Relaxed structures from a DFT study of these cases:
- bis(ethylcyclopentadienyl)ruthenium adsorbed on a full inhibitor layer of 3-hexyne (bound by hexyne → C6H9* + ½ H2; 3.4 per nm²) on bare Co(0001)
- the reaction Ru(EtCp)2 → C14H17Ru* + H* (by C-H scission; Ru(EtCp)2 = bis(ethylcyclopentadienyl)ruthenium) at a full inhibitor layer of 3-hexyne (bound by hexyne → C6H9* + ½ H2; 3.4 per nm²) on bare Co(0001)
- the reaction Ru(EtCp)2 → Ru(EtCp)* + EtCp* (Ru(EtCp)2 = bis(ethylcyclopentadienyl)ruthenium) at a full inhibitor layer of 3-hexyne (bound by hexyne → C6H9* + ½ H2; 3.4 per nm²) on bare Co(0001)
- bis(ethylcyclopentadienyl)ruthenium adsorbed on a full inhibitor layer of 3-hexyne (bound by hexyne → C6H9* + ½ H2; 3.4 per nm²), less one molecule per cell, on bare Co(0001)
- the reaction Ru(EtCp)2 → C14H17Ru* + H* (by C-H scission; Ru(EtCp)2 = bis(ethylcyclopentadienyl)ruthenium) at a full inhibitor layer of 3-hexyne (bound by hexyne → C6H9* + ½ H2; 3.4 per nm²), less one molecule per cell, on bare Co(0001)
- the reaction Ru(EtCp)2 → Ru(EtCp)* + EtCp* (Ru(EtCp)2 = bis(ethylcyclopentadienyl)ruthenium) at a full inhibitor layer of 3-hexyne (bound by hexyne → C6H9* + ½ H2; 3.4 per nm²), less one molecule per cell, on bare Co(0001)

They can include metastable forms and reference structures, such as a clean host or a free molecule. Learned potentials proposed many of the starting structures, and made any amorphous part.

A slab (C44Co112H63Ru, net moment 197.4 μB), relaxed in r2SCAN+rVV10 with the first 56 atoms held:
220
Lattice="13.0347 0 0 -6.5174 11.2884 0 0 0 30" pbc="T T F"
Co 3.724 0.537 6
Co 10.242 0.537 6
Co -0.466 1.344 6
Co 6.052 1.344 6
Co 1.862 2.15 6
Co 8.38 2.15 6
Co 4.19 2.957 6
Co 10.707 2.957 6
Co 0 3.763 6
Co 6.517 3.763 6
Co 2.328 4.569 6
Co 8.845 4.569 6
Co -1.862 5.375 6
Co 4.655 5.375 6
Co 0.465 6.182 6
Co 6.983 6.182 6
Co -3.724 6.988 6
Co 2.793 6.988 6
Co -1.397 7.794 6
Co 5.121 7.794 6
Co 0.931 8.601 6
Co 7.448 8.601 6
Co -3.259 9.407 6
Co 3.259 9.407 6
Co -0.931 10.213 6
Co 5.586 10.213 6
Co -5.121 11.02 6
Co 1.397 11.02 6
Co 5.121 0.269 8.001
Co 11.638 0.269 8.001
Co 0.931 1.075 8.001
Co 7.448 1.075 8.001
Co 3.259 1.881 8.001
Co 9.776 1.881 8.001
Co -0.931 2.688 8.001
Co 5.586 2.688 8.001
Co 1.397 3.494 8.001
Co 7.914 3.494 8.001
Co 3.724 4.3 8.001
Co 10.242 4.3 8.001
Co -0.465 5.107 8.001
Co 6.052 5.107 8.001
Co 1.862 5.913 8.001
Co 8.38 5.913 8.001
Co -2.328 6.719 8.001
Co 4.19 6.719 8.001
Co 0 7.526 8.001
Co 6.517 7.526 8.001
Co -4.19 8.332 8.001
Co 2.328 8.332 8.001
Co -1.862 9.138 8.001
Co 4.655 9.138 8.001
Co 0.466 9.945 8.001
Co 6.983 9.945 8.001
Co -3.724 10.751 8.001
Co 2.793 10.751 8.001
Co 3.724 0.553 10.028
Co -1.841 5.376 10.043
Co -3.719 6.99 10.017
Co 2.788 7.004 10.049
Co -1.375 7.806 10.022
Co -3.262 9.418 10.022
Co -0.916 10.223 10.04
Co -5.128 11.03 10.046
Co 10.248 0.546 10.088
Co -0.449 1.346 10.05
Co 6.054 1.359 10.083
Co 1.871 2.155 10.066
Co 8.406 2.152 10.086
Co 10.701 2.941 10.051
Co 4.201 2.966 10.092
Co 0.006 3.797 10.057
Co 6.522 3.753 10.094
Co 2.344 4.565 10.061
Co 8.843 4.574 10.051
Co 4.658 5.347 10.066
Co 0.463 6.199 10.082
Co 6.975 6.184 10.086
Co 5.136 7.798 10.071
Co 0.942 8.636 10.089
Co 7.436 8.585 10.052
Co 3.264 9.41 10.082
Co 5.576 10.207 10.065
Co 1.402 11.032 10.068
Co -0.924 2.692 11.922
Co 10.277 4.296 11.921
Co -2.327 6.741 11.912
Co 4.203 6.72 11.92
Co -4.175 8.343 11.93
Co -1.892 9.125 11.922
Co 7.009 9.932 11.939
Co -3.734 10.737 11.937
Co 5.05 0.23 11.978
Co 11.731 0.259 12.024
Co 0.952 1.069 12.041
Co 7.471 1.149 12.041
Co 3.295 1.841 12.027
Co 1.347 3.478 12.005
Co 7.913 3.574 12.045
Co 1.875 5.89 11.98
Co 8.47 5.944 12.007
Co -0.035 7.6 12.041
Co 2.763 10.716 12.033
Co 9.795 1.913 12.106
Co 5.588 2.642 12.108
Co 3.692 4.315 12.104
Co -0.503 5.119 12.092
Co 6.015 5.076 12.057
Co 6.508 7.558 12.091
Co 2.285 8.262 12.075
Co 4.627 9.181 12.082
Co 0.437 9.977 12.053
C 6.575 0.049 13.423
C 10.266 0.501 13.433
C 7.048 6.212 13.446
C 1.926 2.152 13.524
C 2.782 3.231 13.49
C 7.553 4.93 13.513
C 0.426 6.228 13.464
C 5.827 1.211 13.575
C 1.456 7.135 13.556
C 4.229 10.496 13.557
C 3.307 4.382 14.138
C -0.48 5.362 14.13
C 6.682 7.403 14.124
C 0.339 10.141 14.11
C 9.988 1.685 14.159
H -1.033 2.448 14.322
H 2.519 5.076 14.408
H -2.001 6.867 14.416
H -4.335 8.088 14.45
H 1.363 10.038 14.45
H -1.691 9.541 14.511
H 9.002 1.742 14.616
H -0.055 4.461 14.567
H 5.697 7.392 14.586
H 0.58 0.917 14.675
H 8.982 3.928 14.7
H 5.365 3.979 14.7
H 7.477 9.334 14.708
C 1.525 1.454 14.816
C 7.947 4.252 14.808
H -2.529 5.245 14.831
H 3.187 7.115 14.76
C 7.688 8.268 14.837
C 11.101 2.341 14.935
H 7.38 3.324 14.889
C -1.675 5.921 14.863
C 2.149 7.451 14.874
H 4.508 8.86 14.917
C -0.686 9.421 14.932
C 4.529 9.949 14.95
H 2.276 0.674 14.986
C 5.217 1.351 14.977
H 4.507 2.17 15.015
H -0.478 8.354 14.974
H 2.221 8.53 14.993
H 4.619 0.443 15.101
C 4.485 4.501 15.065
H 4.754 5.554 15.167
H 5.568 10.213 15.181
H 10.826 3.329 15.301
H 11.387 1.743 15.812
H 2.565 10.33 15.837
H 0.683 3.129 15.927
H -1.44 6.11 15.921
H 7.694 8.07 15.916
H -3.647 10.103 15.877
H 7.092 0.829 15.955
C 1.442 2.353 16.045
H -0.706 9.799 15.964
C 6.2 1.432 16.145
H 4.25 4.128 16.074
C 7.811 5.077 16.079
H 1.513 5.755 16.097
H 8.476 5.942 16.055
C 1.568 6.844 16.149
C 3.622 10.429 16.083
H 2.396 2.849 16.234
H 6.794 5.446 16.222
H 10.303 0.188 16.331
H 6.518 2.455 16.351
H 0.566 7.219 16.359
H 1.189 1.759 16.926
H 8.078 4.471 16.949
C -3.328 10 16.903
H 2.205 7.108 16.997
H 3.81 9.844 16.985
H 5.736 1.049 17.056
H -3.296 7.78 17.191
H 6.104 11.209 17.234
H 6.028 8.535 17.536
H 3.468 0.829 17.575
C -3.144 8.768 17.601
C -3.003 11.063 17.8
C 6.351 10.666 18.134
C 6.312 9.247 18.297
H 6.192 6.357 18.56
Ru -4.684 9.951 18.601
H 7.925 6.628 18.711
C -2.707 9.055 18.933
C -2.621 10.481 19.049
C 7.009 6.445 19.277
C -6.263 11.239 19.372
H 0.383 1.003 19.574
C 6.712 8.931 19.638
H 7.102 5.486 19.788
H -2.955 7.146 19.814
H -1.301 7.719 19.789
H -2.326 11.027 19.932
C -2.337 8.037 19.965
C 6.759 7.574 20.268
C 6.995 10.171 20.293
H 5.811 7.394 20.791
H 7.535 7.573 21.039
H -5.716 10.277 21.318
C -2.475 8.528 21.401
H -3.489 8.886 21.587
H -1.788 9.352 21.605
H -2.252 7.73 22.109

A slab (C44Co112H63Ru, net moment 197.4 μB), relaxed in r2SCAN+rVV10 with the first 56 atoms held:
220
Lattice="13.0347 0 0 -6.5174 11.2884 0 0 0 30" pbc="T T F"
Co 3.724 0.537 6
Co 10.242 0.537 6
Co -0.466 1.344 6
Co 6.052 1.344 6
Co 1.862 2.15 6
Co 8.38 2.15 6
Co 4.19 2.957 6
Co 10.707 2.957 6
Co 0 3.763 6
Co 6.517 3.763 6
Co 2.328 4.569 6
Co 8.845 4.569 6
Co -1.862 5.375 6
Co 4.655 5.375 6
Co 0.465 6.182 6
Co 6.983 6.182 6
Co -3.724 6.988 6
Co 2.793 6.988 6
Co -1.397 7.794 6
Co 5.121 7.794 6
Co 0.931 8.601 6
Co 7.448 8.601 6
Co -3.259 9.407 6
Co 3.259 9.407 6
Co -0.931 10.213 6
Co 5.586 10.213 6
Co -5.121 11.02 6
Co 1.397 11.02 6
Co 5.121 0.269 8.001
Co 11.638 0.269 8.001
Co 0.931 1.075 8.001
Co 7.448 1.075 8.001
Co 3.259 1.881 8.001
Co 9.776 1.881 8.001
Co -0.931 2.688 8.001
Co 5.586 2.688 8.001
Co 1.397 3.494 8.001
Co 7.914 3.494 8.001
Co 3.724 4.3 8.001
Co 10.242 4.3 8.001
Co -0.465 5.107 8.001
Co 6.052 5.107 8.001
Co 1.862 5.913 8.001
Co 8.38 5.913 8.001
Co -2.328 6.719 8.001
Co 4.19 6.719 8.001
Co 0 7.526 8.001
Co 6.517 7.526 8.001
Co -4.19 8.332 8.001
Co 2.328 8.332 8.001
Co -1.862 9.138 8.001
Co 4.655 9.138 8.001
Co 0.466 9.945 8.001
Co 6.983 9.945 8.001
Co -3.724 10.751 8.001
Co 2.793 10.751 8.001
Co 3.724 0.553 10.026
Co -1.841 5.375 10.045
Co -3.719 6.989 10.017
Co 2.787 7.004 10.049
Co -1.376 7.804 10.023
Co -3.262 9.418 10.022
Co -0.916 10.221 10.043
Co -5.129 11.029 10.045
Co 10.247 0.545 10.088
Co -0.451 1.345 10.05
Co 6.054 1.358 10.083
Co 8.406 2.15 10.087
Co 1.871 2.155 10.065
Co 10.701 2.94 10.052
Co 4.202 2.968 10.092
Co 0.006 3.797 10.059
Co 6.523 3.752 10.093
Co 2.344 4.564 10.063
Co 8.843 4.573 10.051
Co 4.656 5.347 10.066
Co 0.462 6.199 10.084
Co 6.975 6.183 10.083
Co 5.134 7.797 10.07
Co 0.94 8.636 10.09
Co 7.436 8.584 10.05
Co 3.264 9.409 10.082
Co 5.575 10.206 10.064
Co 1.401 11.03 10.07
Co -0.924 2.692 11.924
Co 10.277 4.295 11.923
Co -2.329 6.74 11.915
Co 4.202 6.719 11.92
Co -4.177 8.342 11.928
Co -1.895 9.124 11.923
Co 7.009 9.931 11.937
Co -3.734 10.737 11.935
Co 5.048 0.232 11.978
Co 11.73 0.258 12.021
Co 0.952 1.068 12.037
Co 7.472 1.144 12.042
Co 3.296 1.843 12.023
Co 1.348 3.478 12.006
Co 7.915 3.572 12.043
Co 1.876 5.891 11.981
Co 8.469 5.944 12.007
Co -0.036 7.598 12.043
Co 2.761 10.714 12.035
Co 9.795 1.912 12.106
Co 5.589 2.641 12.107
Co 3.69 4.316 12.111
Co -0.502 5.119 12.097
Co 6.014 5.072 12.054
Co 6.506 7.555 12.084
Co 2.285 8.264 12.073
Co 4.628 9.181 12.083
Co 0.432 9.975 12.059
C 6.566 0.043 13.426
C 10.266 0.5 13.433
C 7.039 6.207 13.441
C 1.932 2.15 13.518
C 2.784 3.232 13.496
C 7.552 4.928 13.507
C 0.428 6.23 13.47
C 5.833 1.215 13.574
C 1.455 7.141 13.554
C 4.23 10.496 13.558
C 3.297 4.385 14.149
C -0.471 5.359 14.138
C 6.654 7.393 14.115
C 0.303 10.133 14.119
C 9.993 1.684 14.158
H -1.027 2.443 14.316
H 2.5 5.071 14.418
H -2.006 6.851 14.419
H -4.37 8.078 14.481
H -1.744 9.573 14.501
H 1.321 10.011 14.47
H 0.598 0.882 14.647
H 9.007 1.746 14.615
H -0.038 4.461 14.575
H 5.665 7.368 14.571
H 8.977 3.916 14.694
H 5.359 4.011 14.722
H 7.439 9.334 14.671
C 1.539 1.424 14.796
C 7.946 4.252 14.803
H -2.516 5.228 14.847
H 3.186 7.097 14.756
C 7.643 8.271 14.835
H 2.299 0.65 14.942
C 11.109 2.335 14.933
H 7.368 3.331 14.893
C -1.668 5.912 14.871
C 2.159 7.465 14.864
H 4.525 8.867 14.926
C -0.745 9.434 14.932
C 5.237 1.368 14.981
H 4.542 2.199 15.024
H -0.558 8.363 14.977
H 2.265 8.544 14.956
C 4.533 9.956 14.953
H 4.623 0.471 15.112
C 4.468 4.515 15.085
H 4.719 5.571 15.204
H 5.569 10.233 15.184
H 10.837 3.323 15.302
H 11.399 1.735 15.807
H 2.565 10.352 15.824
H 7.137 0.856 15.915
H -1.431 6.113 15.927
H 7.615 8.1 15.918
H -3.86 10.114 15.928
C 1.453 2.292 16.046
H 0.679 3.056 15.957
H 8.496 5.948 16.027
H -0.768 9.813 15.963
C 6.236 1.431 16.139
H 4.23 4.126 16.087
C 7.818 5.093 16.063
H 1.481 5.817 16.128
C 3.621 10.432 16.085
H 2.401 2.798 16.239
H 6.807 5.478 16.193
C 1.563 6.906 16.153
H 10.314 0.184 16.352
H 6.533 2.454 16.376
H 0.572 7.312 16.353
H 1.219 1.666 16.911
H 8.073 4.497 16.943
C -3.445 9.984 16.915
H 5.798 1.004 17.043
H 2.207 7.175 16.995
H 3.788 9.827 16.978
H -3.546 7.765 17.216
H 5.813 8.149 17.26
H 5.974 10.876 17.422
H 3.587 0.785 17.531
C -3.283 8.741 17.598
C -2.939 11.019 17.76
H 5.898 5.911 18.351
C 5.762 8.075 18.352
C 6.364 10.615 18.394
H -0.889 6.924 18.488
H 7.448 6.738 18.575
H 4.692 8.072 18.603
C 6.384 6.767 18.822
Ru -4.602 10.049 18.752
C -2.683 8.995 18.872
C 6.382 9.296 18.955
C -2.465 10.408 18.963
H 0.545 1.297 19.203
C 0.423 0.232 19.336
H -0.111 8.186 19.44
C -0.86 7.392 19.474
C -2.235 7.955 19.846
H -2.023 10.92 19.805
H 6.285 6.649 19.902
H -2.969 7.144 19.873
H -0.533 6.642 20.196
C 6.985 9.401 20.251
C -5.706 10.767 20.485
H -2.204 8.385 20.851
H 7.148 8.587 20.941
H -5.239 11.162 21.374

A slab (C30Co112H45, net moment 197.6 μB), relaxed in r2SCAN+rVV10 with the first 56 atoms held:
187
Lattice="13.0347 0 0 -6.5174 11.2884 0 0 0 25" pbc="T T F"
Co 3.724 0.537 6
Co 10.242 0.537 6
Co -0.466 1.344 6
Co 6.052 1.344 6
Co 1.862 2.15 6
Co 8.38 2.15 6
Co 4.19 2.957 6
Co 10.707 2.957 6
Co 0 3.763 6
Co 6.517 3.763 6
Co 2.328 4.569 6
Co 8.845 4.569 6
Co -1.862 5.375 6
Co 4.655 5.375 6
Co 0.465 6.182 6
Co 6.983 6.182 6
Co -3.724 6.988 6
Co 2.793 6.988 6
Co -1.397 7.794 6
Co 5.121 7.794 6
Co 0.931 8.601 6
Co 7.448 8.601 6
Co -3.259 9.407 6
Co 3.259 9.407 6
Co -0.931 10.213 6
Co 5.586 10.213 6
Co -5.121 11.02 6
Co 1.397 11.02 6
Co 5.121 0.269 8.001
Co 11.638 0.269 8.001
Co 0.931 1.075 8.001
Co 7.448 1.075 8.001
Co 3.259 1.881 8.001
Co 9.776 1.881 8.001
Co -0.931 2.688 8.001
Co 5.586 2.688 8.001
Co 1.397 3.494 8.001
Co 7.914 3.494 8.001
Co 3.724 4.3 8.001
Co 10.242 4.3 8.001
Co -0.465 5.107 8.001
Co 6.052 5.107 8.001
Co 1.862 5.913 8.001
Co 8.38 5.913 8.001
Co -2.328 6.719 8.001
Co 4.19 6.719 8.001
Co 0 7.526 8.001
Co 6.517 7.526 8.001
Co -4.19 8.332 8.001
Co 2.328 8.332 8.001
Co -1.862 9.138 8.001
Co 4.655 9.138 8.001
Co 0.466 9.945 8.001
Co 6.983 9.945 8.001
Co -3.724 10.751 8.001
Co 2.793 10.751 8.001
Co 3.725 0.559 10.025
Co -0.449 1.344 10.047
Co -1.84 5.371 10.041
Co -3.722 6.985 10.017
Co 2.788 7.001 10.047
Co -1.38 7.804 10.016
Co 7.435 8.587 10.049
Co -3.263 9.419 10.017
Co -0.919 10.225 10.047
Co -5.128 11.031 10.041
Co 10.245 0.545 10.09
Co 6.062 1.36 10.082
Co 8.402 2.15 10.099
Co 1.875 2.157 10.066
Co 10.7 2.938 10.05
Co 4.205 2.971 10.099
Co 0.01 3.795 10.055
Co 6.528 3.758 10.098
Co 2.347 4.564 10.068
Co 8.841 4.57 10.057
Co 4.659 5.347 10.07
Co 0.463 6.197 10.08
Co 6.978 6.186 10.087
Co 5.137 7.796 10.068
Co 0.939 8.637 10.083
Co 3.266 9.41 10.08
Co 5.575 10.208 10.063
Co 1.401 11.025 10.073
Co -0.923 2.689 11.919
Co 10.278 4.291 11.922
Co -2.329 6.733 11.906
Co 4.204 6.726 11.922
Co -4.178 8.341 11.921
Co -1.904 9.127 11.916
Co 7.01 9.936 11.934
Co -3.735 10.744 11.926
Co 5.049 0.251 11.973
Co 11.729 0.262 12.021
Co 0.955 1.072 12.033
Co 3.301 1.853 12.036
Co 1.35 3.474 12.005
Co 1.879 5.899 11.988
Co 8.472 5.938 12.015
Co -0.049 7.598 12.025
Co 2.758 10.707 12.041
Co 7.477 1.124 12.054
Co 9.792 1.912 12.11
Co 5.6 2.653 12.097
Co 7.914 3.572 12.067
Co 3.681 4.327 12.13
Co -0.492 5.106 12.087
Co 6.016 5.084 12.058
Co 6.513 7.564 12.091
Co 2.285 8.271 12.053
Co 4.631 9.182 12.075
Co 0.413 9.963 12.071
C 10.259 0.498 13.431
C 7.065 6.233 13.447
C 0.002 11.284 13.438
C 1.941 2.149 13.526
C 2.796 3.23 13.518
C 7.528 4.935 13.53
C 0.39 6.26 13.457
C 1.416 7.173 13.522
C 4.241 10.499 13.55
C 5.913 1.232 13.562
C -0.464 5.344 14.125
C 6.717 7.431 14.124
C 0.103 10.06 14.127
C 9.96 1.667 14.168
C 3.207 4.43 14.163
H -2.149 6.682 14.323
H -2.024 9.78 14.344
H -1.162 2.682 14.35
H 2.346 5.041 14.427
H -4.287 8.087 14.444
H 0.5 1.006 14.641
H 8.966 1.7 14.607
H 0.025 4.489 14.592
H 5.739 7.426 14.598
H 1.063 9.823 14.568
H 5.311 4.372 14.708
H 7.55 9.358 14.681
C 1.499 1.43 14.792
H 8.814 3.786 14.763
H -2.482 5.04 14.84
C -1.713 5.811 14.828
H 3.097 7.052 14.775
C 2.12 7.543 14.814
C 7.74 8.291 14.827
H -1.058 8.373 14.8
H 2.358 8.604 14.805
C -1.09 9.46 14.822
H 2.161 0.564 14.913
C 7.84 4.266 14.855
H 4.549 8.865 14.903
C 4.554 9.953 14.939
C 5.392 1.547 14.963
C 11.052 2.322 14.98
H 5.051 2.571 15.019
H 7.133 3.446 14.984
H 4.488 0.935 15.084
C 4.353 4.69 15.105
H 5.588 10.234 15.172
H 4.435 5.763 15.288
H 10.678 3.169 15.555
H 11.495 1.617 15.695
H 2.583 10.361 15.795
H -1.505 6.097 15.869
H 7.743 8.096 15.907
H -1.134 9.767 15.876
H 0.88 3.153 15.971
H 8.589 5.937 16.016
C 6.341 1.259 16.125
H 7.266 1.832 16.055
C 1.527 2.278 16.058
H 4.193 4.213 16.083
C 7.827 5.16 16.087
C 1.419 7.172 16.115
C 3.637 10.417 16.073
H 6.621 0.207 16.173
H 6.861 5.648 16.224
H 1.238 6.097 16.178
H 0.459 7.678 16.214
H 2.538 2.631 16.269
H 10.345 0.159 16.367
H 1.185 1.692 16.914
H 8.036 4.562 16.979
H 2.041 7.46 16.966
H 3.787 9.786 16.952
H 5.859 1.523 17.07

A slab (C44Co112H63Ru, net moment 197.8 μB), relaxed in r2SCAN+rVV10 with the first 56 atoms held:
220
Lattice="13.0347 0 0 -6.5174 11.2884 0 0 0 30" pbc="T T F"
Co 3.724 0.537 6
Co 10.242 0.537 6
Co -0.466 1.344 6
Co 6.052 1.344 6
Co 1.862 2.15 6
Co 8.38 2.15 6
Co 4.19 2.957 6
Co 10.707 2.957 6
Co 0 3.763 6
Co 6.517 3.763 6
Co 2.328 4.569 6
Co 8.845 4.569 6
Co -1.862 5.375 6
Co 4.655 5.375 6
Co 0.465 6.182 6
Co 6.983 6.182 6
Co -3.724 6.988 6
Co 2.793 6.988 6
Co -1.397 7.794 6
Co 5.121 7.794 6
Co 0.931 8.601 6
Co 7.448 8.601 6
Co -3.259 9.407 6
Co 3.259 9.407 6
Co -0.931 10.213 6
Co 5.586 10.213 6
Co -5.121 11.02 6
Co 1.397 11.02 6
Co 5.121 0.269 8.001
Co 11.638 0.269 8.001
Co 0.931 1.075 8.001
Co 7.448 1.075 8.001
Co 3.259 1.881 8.001
Co 9.776 1.881 8.001
Co -0.931 2.688 8.001
Co 5.586 2.688 8.001
Co 1.397 3.494 8.001
Co 7.914 3.494 8.001
Co 3.724 4.3 8.001
Co 10.242 4.3 8.001
Co -0.465 5.107 8.001
Co 6.052 5.107 8.001
Co 1.862 5.913 8.001
Co 8.38 5.913 8.001
Co -2.328 6.719 8.001
Co 4.19 6.719 8.001
Co 0 7.526 8.001
Co 6.517 7.526 8.001
Co -4.19 8.332 8.001
Co 2.328 8.332 8.001
Co -1.862 9.138 8.001
Co 4.655 9.138 8.001
Co 0.466 9.945 8.001
Co 6.983 9.945 8.001
Co -3.724 10.751 8.001
Co 2.793 10.751 8.001
Co -0.436 1.342 10.045
Co 1.876 2.155 10.045
Co 10.697 2.941 10.044
Co -0.009 3.806 10.027
Co 2.364 4.577 10.024
Co -1.848 5.377 10.049
Co -3.723 6.985 10.014
Co 2.795 7.01 10.03
Co -1.386 7.803 10.011
Co 7.434 8.575 10.048
Co -0.914 10.212 10.043
Co 3.697 0.518 10.11
Co 10.258 0.549 10.085
Co 6.046 1.338 10.061
Co 8.406 2.145 10.075
Co 4.183 2.939 10.107
Co 6.523 3.735 10.077
Co 8.838 4.571 10.052
Co 4.663 5.34 10.054
Co 0.456 6.192 10.067
Co 6.975 6.178 10.083
Co 5.14 7.8 10.07
Co 0.943 8.633 10.067
Co -3.273 9.435 10.051
Co 3.286 9.408 10.063
Co 5.591 10.22 10.068
Co -5.085 11.022 10.11
Co 1.413 11.021 10.053
Co -0.93 2.711 11.905
Co 1.341 3.539 11.899
Co 10.267 4.298 11.926
Co 1.88 5.905 11.941
Co -2.336 6.734 11.911
Co 4.206 6.715 11.907
Co -4.199 8.32 11.944
Co -1.87 9.117 11.939
Co 7.017 9.945 11.94
Co 5.047 0.232 12.006
Co 11.73 0.278 12.043
Co 0.943 1.101 12.046
Co 7.476 1.131 11.995
Co 7.917 3.555 12.042
Co 6.005 5.042 12.035
Co 8.448 5.934 12.016
Co -0.028 7.603 12.005
Co 2.298 8.282 12.031
Co 0.469 9.984 12.045
Co 2.782 10.709 12.006
Co 3.255 1.853 12.103
Co 9.792 1.911 12.1
Co 5.575 2.628 12.058
Co 3.704 4.317 12.104
Co -0.514 5.136 12.125
Co 6.499 7.541 12.091
Co 4.649 9.191 12.094
Co -3.715 10.692 12.438
H -3.201 9.191 13.029
C 6.552 0.001 13.43
C 10.176 0.487 13.443
C 6.94 6.126 13.431
C 5.99 1.249 13.525
C 1.68 2.422 13.495
C 2.732 3.312 13.482
C 7.542 4.887 13.513
C 0.451 6.281 13.451
C 1.51 7.155 13.5
C 4.24 10.527 13.572
C 3.209 4.485 14.13
C 6.484 7.264 14.134
C 0.514 10.16 14.114
C 9.722 1.62 14.156
C -0.438 5.44 14.169
H 2.393 5.177 14.288
H 8.665 1.594 14.403
H -2.044 6.874 14.434
C -3.932 11.034 14.436
H -0.088 2.744 14.537
H 5.47 7.182 14.522
H -1.379 9.241 14.457
H 1.536 10.251 14.473
H -5.016 10.893 14.482
H 2.766 0.805 14.579
H 0.015 4.571 14.64
H 3.305 7.18 14.595
C 0.829 2.188 14.729
H 9.074 4.112 14.707
H 8.455 7.86 14.675
H 0.505 1.148 14.786
H 5.711 2.889 14.835
H 11.025 3.253 14.788
C 8.003 4.268 14.819
H 5.266 4.618 14.827
C 2.276 7.513 14.766
H 2.353 8.596 14.825
H 7.279 9.157 14.795
C 5.619 1.812 14.88
H 7.588 3.266 14.908
H -0.027 8.221 14.856
H 4.768 8.943 14.936
C -0.377 9.242 14.881
H 4.548 1.628 15.023
C -1.586 6.026 14.956
C 7.425 8.092 14.956
C 4.634 10.023 14.959
H -2.369 5.289 15.143
H 5.635 10.437 15.132
C 10.587 2.33 15.173
C 4.251 4.638 15.21
H 11.412 1.693 15.496
H -3.307 9.218 15.473
C -3.281 10.302 15.594
H -2.233 10.583 15.649
H 4.119 5.607 15.696
H -1.239 6.386 15.936
H -0.448 9.537 15.938
H 7.471 1.383 15.968
H 4.153 3.873 15.988
H 7.306 7.902 16.03
C 6.389 1.299 16.095
C 1.416 2.621 16.067
H 10 2.588 16.059
H 1.61 3.694 16.088
C 7.759 5.048 16.104
H 1.716 5.872 16.101
H 8.326 5.977 16.108
C 1.796 6.96 16.108
H 2.765 9.941 16.112
C 3.758 10.389 16.158
H 10.143 0.174 16.267
H 6.172 0.254 16.309
H 2.351 2.103 16.287
H 6.708 5.297 16.253
H 0.828 7.359 16.404
H 6.97 10.152 16.77
H 0.718 2.384 16.873
H 2.514 7.235 16.886
C -3.891 10.698 16.915
H 6.111 1.888 16.973
H 8.09 4.454 16.961
H 4.236 10.019 17.07
H -3.094 7.085 17.268
C -5.257 10.584 17.34
H -0.775 8.455 17.88
C 3.338 0.049 17.983
H 4.392 0.281 17.972
C -3.332 7.429 18.265
H 7.519 6.963 18.467
H -0.466 6.103 18.696
Ru -3.992 9.452 18.703
C -5.378 11.14 18.65
C 8.422 7.371 18.896
C -0.939 8.211 18.934
C 2.428 0.315 19.052
H 0.923 7.104 19.135
C -2.404 8.039 19.169
H -6.285 11.2 19.233
C -0.145 6.955 19.301
H -0.576 9.065 19.513
H 2.669 0.79 19.99
C -4.484 7.94 20.2
H -0.296 6.693 20.35
C -3.125 8.347 20.369
H 7.761 8.041 20.929
H -2.705 8.81 21.249
